Relaxed structures from a DFT study of interstitial B at the coherent twin boundary on (10-11) in Ru (P63/mmc)

They can include metastable forms and reference structures, such as a clean host or a free molecule. Learned potentials proposed many of the starting structures, and made any amorphous part.

A guest at one site (BRu252), relaxed in r2SCAN:
253
Lattice="0 -9.7272 0 9.465 4.8636 0 0 0 37.0777" pbc="T T T"
Ru 8.111 -4.651 0.789
Ru 2.705 -4.624 0.774
Ru 5.413 -4.648 0.792
Ru 1.341 0.205 0.781
Ru 4.069 0.205 0.781
Ru 6.763 0.213 0.789
Ru 9.461 0.215 0.792
Ru 2.705 -7.27 1.014
Ru 1.35 -2.398 1.134
Ru 4.059 -2.398 1.134
Ru 6.763 -2.405 1.131
Ru 9.442 -2.407 1.116
Ru 5.432 2.457 1.116
Ru 8.112 2.458 1.131
Ru 6.76 -5.767 2.845
Ru 1.258 -5.692 2.83
Ru 4.151 -5.692 2.83
Ru 5.422 -0.937 2.838
Ru 8.114 -0.903 2.845
Ru 9.452 3.926 2.838
Ru 2.705 -0.921 2.85
B 2.705 -7.078 3.036
Ru 1.258 -8.47 3.219
Ru 2.705 -3.509 3.197
Ru 5.422 -3.494 3.209
Ru 8.114 -3.529 3.202
Ru 4.151 1.257 3.219
Ru 6.76 1.334 3.202
Ru 9.453 1.369 3.209
Ru 5.432 -6.898 4.945
Ru 1.35 -2.044 4.928
Ru 4.059 -2.044 4.928
Ru 6.763 -2.037 4.931
Ru 9.443 -2.034 4.945
Ru 8.111 2.826 4.931
Ru 2.705 -6.893 5.052
Ru 9.46 -4.656 5.246
Ru 5.414 0.208 5.246
Ru 6.763 -4.654 5.251
Ru 1.34 -4.644 5.26
Ru 4.069 -4.644 5.26
Ru 2.705 0.185 5.267
Ru 8.111 0.209 5.251
Ru 1.351 -8.032 6.956
Ru 2.705 -3.163 6.951
Ru 5.414 -3.164 6.953
Ru 8.115 -3.169 6.955
Ru 4.058 1.695 6.956
Ru 6.759 1.695 6.955
Ru 9.46 1.7 6.953
Ru 5.413 -5.737 7.347
Ru 1.35 -0.882 7.344
Ru 4.059 -0.882 7.344
Ru 6.766 -0.884 7.348
Ru 9.461 -0.874 7.347
Ru 8.109 3.98 7.348
Ru 2.705 -5.718 7.382
Ru 1.348 -6.942 9.233
Ru 4.061 -6.942 9.233
Ru 1.35 -4.316 9.232
Ru 4.059 -4.316 9.232
Ru 6.76 -4.317 9.232
Ru 9.461 -4.319 9.239
Ru 0 -2.076 9.23
Ru 2.705 -2.073 9.228
Ru 5.409 -2.076 9.23
Ru 8.113 -2.077 9.23
Ru 2.705 0.549 9.232
Ru 5.413 0.545 9.239
Ru 8.114 0.547 9.232
Ru 6.761 2.786 9.23
Ru 0 -5.745 11.116
Ru 2.705 -5.749 11.117
Ru 5.409 -5.745 11.116
Ru 1.353 -0.882 11.116
Ru 4.056 -0.882 11.116
Ru 6.761 -0.883 11.116
Ru 8.113 3.981 11.116
Ru 1.352 -8.031 11.507
Ru 0 -3.168 11.508
Ru 2.705 -3.168 11.505
Ru 5.409 -3.168 11.508
Ru 8.113 -3.168 11.506
Ru 4.057 1.696 11.507
Ru 6.761 1.695 11.506
Ru 0 -9.522 13.203
Ru 1.353 -4.658 13.202
Ru 4.056 -4.658 13.202
Ru 6.762 -4.659 13.204
Ru 2.705 0.203 13.203
Ru 5.409 0.206 13.203
Ru 8.113 0.205 13.204
Ru 0 -6.905 13.524
Ru 2.705 -6.905 13.524
Ru 5.409 -6.905 13.524
Ru 1.353 -2.042 13.523
Ru 4.057 -2.042 13.523
Ru 6.761 -2.041 13.524
Ru 8.113 2.822 13.524
Ru 1.352 -8.391 15.242
Ru 0 -3.528 15.242
Ru 2.705 -3.528 15.242
Ru 5.409 -3.528 15.242
Ru 8.113 -3.528 15.242
Ru 4.057 1.336 15.242
Ru 6.761 1.336 15.242
Ru 1.352 -5.77 15.587
Ru 4.057 -5.77 15.587
Ru 6.761 -5.769 15.588
Ru 0 -0.906 15.588
Ru 2.705 -0.906 15.588
Ru 5.409 -0.906 15.588
Ru 8.113 -0.906 15.588
Ru 0 -7.265 17.293
Ru 2.705 -7.265 17.292
Ru 1.352 -2.401 17.293
Ru 4.057 -2.401 17.293
Ru 6.761 -2.401 17.293
Ru 5.409 2.462 17.293
Ru 8.113 2.462 17.293
Ru 0 -4.646 17.634
Ru 2.705 -4.645 17.633
Ru 5.409 -4.646 17.634
Ru 8.113 -4.646 17.634
Ru 1.352 0.218 17.633
Ru 4.057 0.218 17.633
Ru 6.761 0.218 17.634
Ru 1.352 -6.136 19.344
Ru 4.057 -6.136 19.344
Ru 6.761 -6.137 19.344
Ru 0 -1.273 19.344
Ru 2.705 -1.273 19.344
Ru 5.409 -1.273 19.344
Ru 8.113 -1.273 19.344
Ru 0 -8.381 19.685
Ru 1.352 -3.517 19.685
Ru 4.057 -3.517 19.685
Ru 6.761 -3.517 19.685
Ru 2.705 1.346 19.685
Ru 5.409 1.346 19.685
Ru 8.113 1.346 19.685
Ru 0 -5.013 21.39
Ru 2.705 -5.013 21.39
Ru 5.409 -5.013 21.39
Ru 8.113 -5.013 21.39
Ru 1.352 -0.149 21.39
Ru 4.057 -0.149 21.39
Ru 6.761 -0.149 21.39
Ru 1.352 -7.255 21.736
Ru 4.057 -7.255 21.736
Ru 0 -2.391 21.736
Ru 2.705 -2.391 21.736
Ru 5.409 -2.391 21.736
Ru 8.113 -2.391 21.736
Ru 6.761 2.472 21.736
Ru 0 -8.741 23.454
Ru 1.353 -3.877 23.454
Ru 4.057 -3.877 23.454
Ru 6.761 -3.877 23.454
Ru 2.705 0.986 23.454
Ru 5.409 0.986 23.454
Ru 8.113 0.986 23.454
Ru 0 -6.124 23.775
Ru 2.705 -6.124 23.775
Ru 5.409 -6.124 23.775
Ru 1.353 -1.26 23.775
Ru 4.057 -1.26 23.775
Ru 6.761 -1.26 23.775
Ru 8.113 3.603 23.775
Ru 1.352 -7.614 25.472
Ru 4.057 -7.614 25.472
Ru 0 -2.75 25.471
Ru 2.705 -2.751 25.471
Ru 5.409 -2.75 25.471
Ru 8.113 -2.751 25.472
Ru 6.761 2.113 25.472
Ru 1.352 -5.037 25.861
Ru 4.057 -5.037 25.861
Ru 6.761 -5.037 25.861
Ru 0 -0.172 25.861
Ru 2.705 -0.173 25.861
Ru 5.409 -0.172 25.861
Ru 8.113 -0.173 25.861
Ru 1.353 -8.706 27.746
Ru 0.001 -6.466 27.745
Ru 2.705 -6.466 27.744
Ru 5.409 -6.466 27.745
Ru 0 -3.842 27.745
Ru 2.705 -3.843 27.745
Ru 5.409 -3.842 27.745
Ru 8.113 -3.843 27.745
Ru 1.353 -1.603 27.747
Ru 4.056 -1.603 27.747
Ru 6.761 -1.603 27.746
Ru 4.057 1.021 27.746
Ru 6.761 1.021 27.745
Ru 8.113 3.261 27.746
Ru 1.353 -5.036 29.63
Ru 4.057 -5.036 29.63
Ru 6.762 -5.036 29.63
Ru 0 -0.173 29.63
Ru 2.705 -0.174 29.629
Ru 5.409 -0.173 29.63
Ru 8.113 -0.173 29.63
Ru 1.353 -7.614 30.02
Ru 4.057 -7.614 30.02
Ru 0 -2.751 30.019
Ru 2.705 -2.752 30.018
Ru 5.409 -2.751 30.019
Ru 8.113 -2.751 30.019
Ru 6.761 2.113 30.019
Ru -0.001 -6.123 31.715
Ru 2.705 -6.124 31.717
Ru 5.41 -6.123 31.715
Ru 1.353 -1.262 31.716
Ru 4.056 -1.262 31.716
Ru 6.761 -1.261 31.716
Ru 8.113 3.602 31.716
Ru 0 -8.741 32.036
Ru 1.352 -3.878 32.038
Ru 4.057 -3.878 32.038
Ru 6.761 -3.878 32.037
Ru 2.705 0.986 32.037
Ru 5.409 0.986 32.036
Ru 8.113 0.986 32.037
Ru 1.35 -7.254 33.755
Ru 4.059 -7.254 33.755
Ru -0.001 -2.393 33.756
Ru 2.705 -2.396 33.757
Ru 5.41 -2.393 33.756
Ru 8.113 -2.391 33.757
Ru 6.761 2.472 33.757
Ru 2.705 -5.014 34.101
Ru 5.413 -5.011 34.097
Ru 8.114 -5.014 34.102
Ru 1.349 -0.153 34.1
Ru 4.061 -0.153 34.1
Ru 6.76 -0.15 34.102
Ru 9.461 -0.148 34.097
Ru 1.35 -3.518 35.811
Ru 4.059 -3.518 35.811
Ru 6.765 -3.516 35.806
Ru 9.462 -3.524 35.807
Ru 2.705 1.324 35.776
Ru 5.413 1.34 35.807
Ru 8.109 1.348 35.806
Ru 6.76 -6.136 36.148
Ru 5.413 -1.276 36.15
Ru 8.115 -1.273 36.148
Ru 9.461 3.587 36.15
Ru 1.354 -6.138 36.15
Ru 4.055 -6.138 36.15
Ru 2.705 -1.275 36.151
